Relaxed structures: P63/mmc Re(10-11) on P4/mmm Ca3BN3(110)

6 cells of Re(10-11) on 2 of Ca3BN3(110), with [1-210] along [001]; the film is strained by −0.7% and −1.9% in the plane and +1.1% along its normal. The learned potential PET-MAD placed the film on the substrate, for up to three pairs of terminations. DFT then relaxed up to 6 Å on each side of the interface, with the rest of the substrate held and the rest of the film rigid, and the same atoms of each slab alone.

The interface (B18Ca54N54Re72), relaxed in r2SCAN+rVV10:
198
Lattice="0 8.0988 0 -10.0255 0 0 0 0 48" pbc="T T F"
Ca -7.517 2.194 7.377
Ca -2.505 2.194 7.377
N -5.018 2.688 7.433
N -0.005 2.688 7.433
B -5.013 4.04 7.385
B 0 4.04 7.385
N -10.022 5.391 7.441
N -5.009 5.391 7.441
Ca -7.517 5.897 7.378
Ca -2.504 5.897 7.378
Ca -10.022 8.097 7.515
N -7.522 8.093 7.488
Ca -5.01 8.097 7.515
N -2.51 8.093 7.488
Ca -5.013 2.271 9.889
Ca 0 2.271 9.889
N -7.522 2.705 9.899
N -2.509 2.705 9.899
B -7.518 4.05 9.893
B -2.506 4.05 9.893
N -7.517 5.395 9.903
N -2.504 5.395 9.903
Ca -10.024 5.825 9.891
Ca -5.011 5.825 9.891
Ca -7.519 8.096 9.935
N -5.013 8.097 9.901
Ca -2.506 8.096 9.935
N 0 8.097 9.901
N -7.519 0 12.4
Ca -5.013 0 12.4
N -2.506 0 12.4
Ca 0 0 12.4
Ca -7.519 2.25 12.4
Ca -2.506 2.25 12.4
N -5.013 2.703 12.4
N 0 2.703 12.4
B -5.013 4.049 12.4
B 0 4.049 12.4
N -5.013 5.396 12.4
N 0 5.396 12.4
Ca -7.519 5.848 12.4
Ca -2.506 5.848 12.4
Ca -7.519 0 14.906
N -5.013 0 14.906
Ca -2.506 0 14.906
N 0 0 14.906
Ca -5.013 2.25 14.906
Ca 0 2.25 14.906
N -7.519 2.703 14.906
N -2.506 2.703 14.906
B -7.519 4.049 14.906
B -2.506 4.049 14.906
N -7.519 5.396 14.906
N -2.506 5.396 14.906
Ca -5.013 5.848 14.906
Ca 0 5.848 14.906
N -7.519 0 17.413
Ca -5.013 0 17.413
N -2.506 0 17.413
Ca 0 0 17.413
Ca -7.519 2.25 17.413
Ca -2.506 2.25 17.413
N -5.013 2.703 17.413
N 0 2.703 17.413
B -5.013 4.049 17.413
B 0 4.049 17.413
N -5.013 5.396 17.413
N 0 5.396 17.413
Ca -7.519 5.848 17.413
Ca -2.506 5.848 17.413
Ca -7.519 0 19.919
N -5.013 0 19.919
Ca -2.506 0 19.919
N 0 0 19.919
Ca -5.013 2.25 19.919
Ca 0 2.25 19.919
N -7.519 2.703 19.919
N -2.506 2.703 19.919
B -7.519 4.049 19.919
B -2.506 4.049 19.919
N -7.519 5.396 19.919
N -2.506 5.396 19.919
Ca -5.013 5.848 19.919
Ca 0 5.848 19.919
N -7.519 0 22.425
Ca -5.013 0 22.425
N -2.506 0 22.425
Ca 0 0 22.425
Ca -7.519 2.25 22.425
Ca -2.506 2.25 22.425
N -5.013 2.703 22.425
N 0 2.703 22.425
B -5.013 4.049 22.425
B 0 4.049 22.425
N -5.013 5.396 22.425
N 0 5.396 22.425
Ca -7.519 5.848 22.425
Ca -2.506 5.848 22.425
N -7.491 2.769 24.846
N -2.478 5.331 24.847
Ca -7.528 0.024 24.869
N -0.021 0.048 24.943
Ca -0.006 2.326 24.939
N -2.513 2.639 24.921
B -2.497 3.984 24.878
B -7.51 4.116 24.878
N -7.526 5.461 24.921
Ca -5.019 5.774 24.939
N -5.034 8.052 24.943
Ca -2.515 8.075 24.87
Ca -4.992 2.25 24.979
Ca -10.005 5.85 24.98
Ca -0.014 0.011 27.33
Ca -7.539 2.528 27.313
N 0 2.986 27.32
N -5.013 5.115 27.32
Ca -2.526 5.574 27.313
Ca -5.026 8.09 27.33
N -4.933 2.408 27.383
N -9.945 5.694 27.384
Ca -2.441 2.203 27.478
Ca -7.454 5.898 27.477
N -7.611 0.227 27.574
N -2.599 7.874 27.574
B -4.966 3.772 27.749
B -9.979 4.329 27.75
Re -7.572 0.456 29.475
Re -2.56 7.645 29.475
Re -5.026 2.277 29.611
Re -9.908 2.994 29.632
Re -4.895 5.107 29.632
Re -0.013 5.824 29.61
Re -0.256 0.392 30.145
Re -5.268 7.707 30.144
Re -7.292 3.359 30.176
Re -2.278 4.743 30.175
Re -2.291 2.029 30.328
Re -7.304 6.072 30.327
Re -3.926 3.485 31.835
Re -8.938 4.617 31.835
Re -3.838 0.781 31.906
Re -8.825 1.933 31.868
Re -3.811 6.168 31.868
Re -8.849 7.322 31.907
Re -6.18 2.034 32.174
Re -1.127 3.349 32.232
Re -6.14 4.753 32.232
Re -1.167 6.067 32.174
Re -1.229 0.667 32.402
Re -6.241 7.434 32.402
Re -2.79 2.099 34.05
Re -7.758 3.336 34.001
Re -2.746 4.765 34.001
Re -7.771 0.655 34.067
Re -7.803 6.002 34.05
Re -2.758 7.445 34.067
Re -5.099 3.386 34.349
Re -0.086 4.715 34.349
Re -5.062 0.702 34.383
Re -0.053 2.022 34.365
Re -5.065 6.08 34.365
Re -0.048 7.4 34.383
Re -1.624 0.675 36.145
Re -6.637 2.025 36.145
Re -1.624 3.375 36.145
Re -6.637 4.725 36.145
Re -1.624 6.075 36.145
Re -6.637 7.424 36.145
Re -8.966 0.677 36.496
Re -3.953 2.027 36.496
Re -8.966 3.376 36.496
Re -3.953 4.726 36.496
Re -8.966 6.076 36.496
Re -3.953 7.426 36.496
Re -5.54 0.677 38.326
Re -0.527 2.026 38.326
Re -5.54 3.376 38.326
Re -0.527 4.726 38.326
Re -5.54 6.076 38.326
Re -0.527 7.426 38.326
Re -2.838 0.679 38.611
Re -7.851 2.028 38.611
Re -2.838 3.378 38.611
Re -7.851 4.728 38.611
Re -2.838 6.078 38.611
Re -7.851 7.427 38.611
Re -9.408 0.679 40.368
Re -4.395 2.029 40.368
Re -9.408 3.379 40.368
Re -4.395 4.728 40.368
Re -9.408 6.078 40.368
Re -4.395 7.428 40.368
Re -6.746 0.671 40.645
Re -1.734 2.021 40.645
Re -6.746 3.371 40.645
Re -1.734 4.721 40.645
Re -6.746 6.07 40.645
Re -1.734 7.42 40.645

The strained slab of P63/mmc Re(10-11) alone (Re72), relaxed in r2SCAN+rVV10:
72
Lattice="0 8.0988 0 -10.0255 0 0 0 0 24" pbc="T T F"
Re -0.009 0.673 6.622
Re -5.028 2.029 6.623
Re -0.019 3.372 6.624
Re -5.029 4.727 6.623
Re -0.011 6.071 6.622
Re -5.021 7.427 6.622
Re -7.382 0.678 6.916
Re -2.372 2.025 6.916
Re -7.389 3.375 6.914
Re -2.374 4.725 6.914
Re -7.379 6.076 6.918
Re -2.366 7.424 6.917
Re -3.886 0.678 8.68
Re -8.898 2.023 8.68
Re -3.885 3.378 8.68
Re -8.898 4.724 8.68
Re -3.885 6.078 8.68
Re -8.899 7.423 8.68
Re -1.163 0.676 8.959
Re -6.176 2.026 8.959
Re -1.163 3.375 8.959
Re -6.175 4.725 8.959
Re -1.163 6.074 8.959
Re -6.176 7.425 8.959
Re -7.798 0.675 10.793
Re -2.785 2.026 10.793
Re -7.798 3.374 10.793
Re -2.785 4.726 10.793
Re -7.798 6.074 10.793
Re -2.785 7.425 10.793
Re -5.113 0.676 11.118
Re -0.101 2.025 11.118
Re -5.113 3.376 11.119
Re -0.101 4.725 11.118
Re -5.113 6.075 11.118
Re -0.1 7.424 11.118
Re -1.645 0.675 12.892
Re -6.658 2.025 12.892
Re -1.645 3.375 12.892
Re -6.658 4.724 12.892
Re -1.645 6.074 12.892
Re -6.658 7.424 12.892
Re -8.988 0.676 13.243
Re -3.975 2.026 13.243
Re -8.988 3.376 13.243
Re -3.975 4.726 13.243
Re -8.988 6.075 13.243
Re -3.975 7.425 13.243
Re -5.562 0.676 15.073
Re -0.549 2.026 15.073
Re -5.562 3.376 15.073
Re -0.549 4.726 15.073
Re -5.562 6.075 15.073
Re -0.549 7.425 15.073
Re -2.86 0.678 15.358
Re -7.873 2.028 15.358
Re -2.86 3.378 15.358
Re -7.873 4.727 15.358
Re -2.86 6.077 15.358
Re -7.873 7.427 15.358
Re -9.429 0.679 17.114
Re -4.416 2.028 17.114
Re -9.429 3.378 17.114
Re -4.416 4.728 17.114
Re -9.429 6.078 17.114
Re -4.416 7.428 17.114
Re -6.768 0.671 17.392
Re -1.755 2.021 17.392
Re -6.768 3.37 17.392
Re -1.755 4.72 17.392
Re -6.768 6.07 17.392
Re -1.755 7.42 17.392
